Relaxed structures: Al0.375Ga0.625Sb/AlSb on AlSb(001)

Each layer is strained to the substrate's lattice, and an alloy is one quasirandom cell.

A superlattice of the two layers (Al33Ga15Sb48), relaxed in r2SCAN:
96
Lattice="8.7186 0 0 0 8.7186 0 0 0 36.7968" pbc="T T T"
Ga 0 4.364 0.749
Ga 4.359 4.365 0.749
Al 0 8.712 0.755
Ga 4.359 8.713 0.751
Sb 2.18 4.365 2.269
Sb 6.538 4.365 2.269
Sb 2.191 8.712 2.281
Sb 6.528 8.712 2.281
Al 2.185 2.183 3.807
Al 6.533 2.183 3.807
Ga 2.185 6.534 3.799
Ga 6.533 6.534 3.799
Sb 0 2.179 5.335
Sb 4.359 2.191 5.348
Sb 0 6.54 5.319
Sb 4.359 6.53 5.331
Al 0 4.363 6.862
Ga 4.359 4.366 6.869
Al 0 8.715 6.867
Al 4.359 8.717 6.871
Sb 2.189 4.362 8.393
Sb 6.53 4.362 8.393
Sb 2.179 8.716 8.404
Sb 6.539 8.716 8.404
Ga 2.184 2.185 9.92
Ga 6.535 2.185 9.92
Ga 2.184 6.534 9.919
Ga 6.535 6.534 9.919
Sb 0 2.189 11.435
Sb 4.359 2.18 11.444
Sb 0 6.529 11.427
Sb 4.359 6.539 11.438
Ga 0 4.365 12.953
Ga 4.359 4.365 12.957
Al 0 8.713 12.957
Ga 4.359 8.713 12.958
Sb 2.179 4.366 14.476
Sb 6.539 4.366 14.476
Sb 2.188 8.711 14.484
Sb 6.531 8.711 14.484
Al 2.183 2.181 16.011
Al 6.536 2.181 16.011
Ga 2.183 6.536 16.005
Ga 6.536 6.536 16.005
Sb 0 2.18 17.544
Sb 0 6.539 17.529
Sb 4.359 6.537 17.534
Sb 4.359 2.183 17.55
Al 0 4.363 19.076
Al 4.359 4.363 19.081
Al 0 8.715 19.076
Al 4.359 8.715 19.077
Sb 2.178 4.363 20.619
Sb 6.54 4.363 20.619
Sb 2.179 8.716 20.617
Sb 6.54 8.716 20.617
Al 2.179 2.18 22.157
Al 6.539 2.18 22.157
Al 2.179 6.539 22.161
Al 6.539 6.539 22.161
Sb 0 2.179 23.698
Sb 4.359 2.18 23.698
Sb 0 6.539 23.701
Sb 4.359 6.539 23.7
Al 0 0 25.241
Al 4.359 0 25.24
Al 0 4.359 25.24
Al 4.359 4.359 25.24
Sb 2.18 0 26.781
Sb 6.539 0 26.781
Sb 2.18 4.359 26.781
Sb 6.539 4.359 26.781
Al 2.18 2.179 28.322
Al 6.539 2.179 28.322
Al 2.18 6.539 28.322
Al 6.539 6.539 28.322
Sb 0 2.179 29.863
Sb 4.359 2.179 29.862
Sb 0 6.539 29.863
Sb 4.359 6.539 29.863
Al 0 0 31.404
Al 4.359 0 31.404
Al 0 4.359 31.404
Al 4.359 4.359 31.402
Sb 2.18 0.001 32.945
Sb 6.539 0.001 32.945
Sb 2.181 4.358 32.942
Sb 6.537 4.358 32.942
Al 2.181 2.182 34.487
Al 6.538 2.182 34.487
Al 2.181 6.536 34.482
Al 6.538 6.536 34.482
Sb 0 2.184 36.024
Sb 4.359 2.18 36.027
Sb 0 6.533 36.014
Sb 4.359 6.539 36.019
